Relaxed crystal structures

ThFe4P2 (P42/mnm), relaxed in r2SCAN:
{"group": "P4_2/mnm", "cell": {"a": 7.358, "c": 3.751}, "sites": [["Th", "2a", 0, 0, 0], ["Fe", "8i", 0.1557, 0.586, 0], ["P", "4f", 0.284, 0.284, 0]]}

LaFe4P2 (P42/mnm), relaxed in r2SCAN:
{"group": "P4_2/mnm", "cell": {"a": 7.568, "c": 3.655}, "sites": [["La", "2a", 0, 0, 0], ["Fe", "8i", 0.1535, 0.5809, 0], ["P", "4f", 0.2809, 0.2809, 0]]}

ScFe4As2 (P42/mnm), relaxed in r2SCAN:
{"group": "P4_2/mnm", "cell": {"a": 7.423, "c": 3.678}, "sites": [["Sc", "2a", 0, 0, 0], ["Fe", "8i", 0.1513, 0.5878, 0], ["As", "4f", 0.2949, 0.2949, 0]]}

NaFe4S2 (P42/mnm), relaxed in r2SCAN:
{"group": "P4_2/mnm", "cell": {"a": 7.545, "c": 3.503}, "sites": [["Na", "2a", 0, 0, 0], ["Fe", "8i", 0.1511, 0.5793, 0], ["S", "4f", 0.2942, 0.2942, 0]]}

CaFe4S2 (P42/mnm), relaxed in r2SCAN:
{"group": "P4_2/mnm", "cell": {"a": 7.487, "c": 3.522}, "sites": [["Ca", "2a", 0, 0, 0], ["Fe", "8i", 0.157, 0.5794, 0], ["S", "4f", 0.2906, 0.2906, 0]]}
